Relaxed structures: Pca21 HfO2(100) on R-3m Sb2Te2Se(0001)

3 cells of HfO2(100) on 5 of Sb2Te2Se(0001), with [011] along [10-10]; the film is strained by +2.3% and −1.6% in the plane and −0.1% along its normal. The learned potential PET-MAD placed the film on the substrate, for up to three pairs of terminations. DFT then relaxed up to 6 Å on each side of the interface, with the rest of the substrate held and the rest of the film rigid, and the same atoms of each slab alone.

The strained slab of Pca21 HfO2(100) alone (42 Hf and 84 O atoms), relaxed in r2SCAN+rVV10:
126
Lattice="0 7.273 0 -10.4977 -3.6365 0 0 0 32" pbc="T T F"
O -2.56 0.493 7.074
O -9.49 -3.112 7.221
O -6.243 -1.887 7.177
O -5.745 1.741 7.249
O -8.52 0.423 7.362
O -3.459 4.094 7.479
Hf -5.6 3.638 7.924
Hf -6.333 -0.042 8.04
Hf -9.219 2.263 8.047
Hf -2.61 2.157 8.11
Hf -9.362 -1.441 8.2
Hf -2.703 6.043 8.152
O -0.775 2.837 8.596
O -0.712 5.765 8.574
O -4.47 -0.489 8.805
O -7.598 3.127 8.819
O -7.727 -1.077 9.415
O -4.04 2.515 9.483
O -2.318 0.555 9.639
O -9.359 1.005 9.747
O -5.749 4.442 9.764
O -9.631 -2.675 9.929
O -6.18 0.921 9.975
O -2.648 4.912 9.997
Hf -0.728 4.394 10.465
Hf -4.234 0.614 10.615
Hf -7.594 4.264 10.614
Hf -7.824 0.501 11.037
Hf -0.787 0.665 11.022
Hf -4.234 4.113 11.024
O -1.314 2.632 11.394
O -4.725 -1.095 11.564
O -8.218 2.566 11.552
O -0.802 5.969 11.817
O -7.862 -1.386 12.016
O -4.359 2.239 12.033
O -9.625 0.475 12.264
O -2.54 0.509 12.272
O -6.058 4.117 12.258
O -10.053 -2.89 12.728
O -6.554 0.746 12.728
O -3.055 4.383 12.728
Hf -6.011 -1.287 13.249
Hf -9.51 2.349 13.249
Hf -2.512 2.349 13.249
Hf -9.402 -1.154 13.585
Hf -5.902 2.482 13.585
Hf -2.403 6.119 13.585
O -4.346 -0.554 14.135
O -7.846 3.083 14.135
O -0.847 3.083 14.135
O -7.564 -1.066 14.646
O -4.065 2.571 14.646
O -0.565 6.207 14.646
O -9.313 0.753 14.812
O -2.315 0.753 14.812
O -5.814 4.389 14.812
O -9.594 -2.371 15.324
O -6.095 1.265 15.324
O -2.595 4.902 15.324
Hf -4.151 0.665 15.873
Hf -7.651 4.302 15.873
Hf -0.652 4.302 15.873
Hf -7.76 0.532 16.209
Hf -0.761 0.532 16.209
Hf -4.261 4.168 16.209
O -4.803 -1.073 16.73
O -8.302 2.564 16.73
O -1.304 2.564 16.73
O -7.834 -1.342 17.242
O -4.334 2.294 17.242
O -0.835 5.931 17.242
O -9.584 0.476 17.434
O -2.585 0.476 17.434
O -6.084 4.112 17.434
O -10.053 -2.89 17.947
O -6.554 0.746 17.947
O -3.055 4.383 17.947
Hf -6.011 -1.287 18.468
Hf -9.51 2.349 18.468
Hf -2.512 2.349 18.468
Hf -9.402 -1.154 18.803
Hf -5.902 2.482 18.803
Hf -2.403 6.119 18.803
O -4.346 -0.554 19.354
O -7.846 3.083 19.354
O -0.847 3.083 19.354
O -7.576 -1.065 19.813
O -4.077 2.572 19.813
O -0.578 6.208 19.813
O -9.327 0.746 20.124
O -2.329 0.746 20.124
O -5.828 4.383 20.124
O -9.578 -2.434 20.522
O -6.079 1.202 20.522
O -2.579 4.839 20.522
Hf -4.179 0.675 21.134
Hf -7.678 4.312 21.134
Hf -0.679 4.312 21.134
Hf -7.745 0.562 21.438
Hf -0.746 0.563 21.438
Hf -4.245 4.199 21.438
O -4.598 -1.092 22.044
O -8.097 2.544 22.044
O -1.098 2.545 22.044
O -7.782 -1.284 22.345
O -4.282 2.352 22.345
O -0.783 5.989 22.345
O -9.505 0.555 22.903
O -2.507 0.555 22.903
O -6.006 4.192 22.903
O -9.809 -2.959 23.145
O -6.31 0.678 23.145
O -2.81 4.314 23.145
Hf -6.023 -1.199 23.829
Hf -9.522 2.437 23.829
Hf -2.523 2.437 23.829
Hf -9.439 -1.188 23.963
Hf -5.94 2.449 23.963
Hf -2.44 6.086 23.963
O -4.276 -1.106 24.784
O -7.775 2.531 24.784
O -0.776 2.531 24.784
O -7.722 -1.249 24.935
O -4.223 2.387 24.935
O -0.724 6.024 24.935
